Relaxed structures: Ge0.9375Sn0.0625/Si0.59375Ge0.40625 on Si0.5Ge0.5(001)

Each layer is strained to the substrate's lattice, and an alloy is one quasirandom cell.

A superlattice of the two layers (Ge64Si30Sn2), relaxed in r2SCAN:
96
Lattice="7.8362 0 0 0 7.8362 0 0 0 33.9715" pbc="T T T"
Ge 3.927 3.904 0.731
Ge 7.825 3.922 0.711
Ge 0 7.832 0.721
Ge 3.917 0.015 0.754
Ge 1.956 3.925 2.139
Ge 5.882 0 2.186
Ge 5.879 3.918 2.182
Ge 1.953 7.829 2.187
Ge 1.961 1.986 3.586
Ge 5.874 1.961 3.626
Ge 1.956 5.85 3.607
Ge 5.876 5.875 3.635
Ge 0.018 1.981 5.027
Ge 3.899 1.979 5.058
Ge 0.014 5.854 5.067
Ge 3.9 5.855 5.067
Ge 0.078 0.023 6.431
Ge 3.831 0.001 6.464
Ge 7.835 3.89 6.525
Ge 3.918 3.914 6.554
Ge 1.936 0.025 7.968
Sn 5.889 0.019 7.992
Ge 1.941 3.899 7.986
Ge 5.894 3.888 7.999
Ge 1.878 5.884 9.379
Ge 1.956 1.96 9.475
Ge 5.973 5.782 9.478
Ge 5.872 2.04 9.571
Ge 0.02 1.976 10.965
Ge 3.893 1.983 10.978
Ge 0.033 5.86 10.955
Sn 3.899 5.864 10.96
Ge 0.004 0.001 12.401
Ge 0.031 3.917 12.429
Ge 3.919 0.088 12.481
Ge 3.892 3.839 12.52
Ge 1.946 0.022 13.888
Ge 5.894 0.02 13.884
Ge 1.939 3.898 13.93
Ge 5.899 3.902 13.88
Ge 5.898 1.963 15.345
Ge 1.963 5.886 15.321
Ge 5.875 5.876 15.31
Ge 1.941 1.95 15.37
Ge 3.927 1.978 16.785
Ge 7.83 1.954 16.8
Ge 0 5.883 16.753
Ge 3.919 5.857 16.77
Ge 0.001 3.929 18.207
Si 3.919 3.923 18.186
Ge 3.924 7.83 18.212
Ge 7.832 7.826 18.221
Si 1.96 0 19.595
Si 1.991 3.919 19.56
Si 5.847 3.944 19.552
Si 5.878 7.811 19.601
Si 1.966 1.969 20.919
Ge 5.87 1.976 20.943
Si 1.949 5.868 20.903
Si 5.888 5.862 20.929
Si 0.037 1.993 22.285
Si 3.881 1.965 22.308
Si 0.014 5.841 22.256
Ge 3.905 5.872 22.302
Si 3.902 0.029 23.649
Si 0.041 3.925 23.645
Ge 0.017 7.827 23.622
Si 3.88 3.89 23.671
Ge 5.851 0.005 25.022
Si 1.956 3.917 25.046
Ge 5.882 3.912 24.993
Ge 1.986 0.001 25.076
Si 1.939 1.993 26.429
Si 1.992 5.842 26.422
Ge 5.841 5.866 26.444
Ge 5.901 1.968 26.453
Si 0.034 1.966 27.808
Ge 3.886 1.996 27.839
Si 3.881 5.84 27.832
Ge 0.036 5.871 27.8
Ge 0.021 0.028 29.21
Ge 0.014 3.892 29.224
Si 3.904 3.947 29.239
Ge 3.897 7.805 29.218
Si 1.955 0.004 30.628
Si 1.978 3.916 30.615
Si 5.858 3.939 30.57
Si 5.881 7.817 30.569
Ge 5.866 1.956 31.944
Si 1.931 5.876 31.943
Si 5.905 5.881 31.916
Si 1.966 1.961 31.969
Si 0.016 1.959 33.309
Si 3.899 1.953 33.328
Ge 3.926 5.884 33.286
Si 7.828 5.878 33.292
